Relaxed structures: I4/mmm In(001) on R-3m Bi(01-12)

2 cells of In(001) on 1 of Bi(01-12), with [1-10] along [2-1-10]; the film is strained by +2.5% and −3.3% in the plane and +1.0% along its normal. The learned potential PET-MAD placed the film on the substrate, for up to three pairs of terminations. DFT then relaxed up to 6 Å on each side of the interface, with the rest of the substrate held and the rest of the film rigid, and the same atoms of each slab alone.

The interface (Bi8In10), relaxed in r2SCAN+rVV10:
18
Lattice="4.5237 0 0 0 4.7916 0 0 0 35.84" pbc="T T F"
Bi 2.253 0.256 6.915
Bi 4.514 3.027 6.852
Bi 4.516 2.61 9.928
Bi 2.254 0.551 9.965
Bi 0.006 2.948 13.242
Bi 2.268 0.205 13.278
Bi 0.011 2.597 16.447
Bi 2.273 0.536 16.467
In 2.291 0.261 19.611
In 0.028 2.748 19.597
In 0.035 0.319 21.907
In 2.297 2.669 21.91
In 2.302 0.28 24.2
In 0.041 2.676 24.2
In 0.041 0.274 26.549
In 2.302 2.67 26.549
In 2.303 0.28 28.925
In 0.041 2.675 28.925

The strained slab of I4/mmm In(001) alone (In10), relaxed in r2SCAN+rVV10:
10
Lattice="4.5237 0 0 0 4.7916 0 0 0 23.04" pbc="T T F"
In 2.34 0.262 6.816
In 0.078 2.658 6.816
In 0.078 0.26 9.226
In 2.339 2.656 9.226
In 2.34 0.26 11.52
In 0.078 2.656 11.52
In 0.078 0.255 13.87
In 2.34 2.651 13.87
In 2.341 0.26 16.246
In 0.079 2.656 16.246
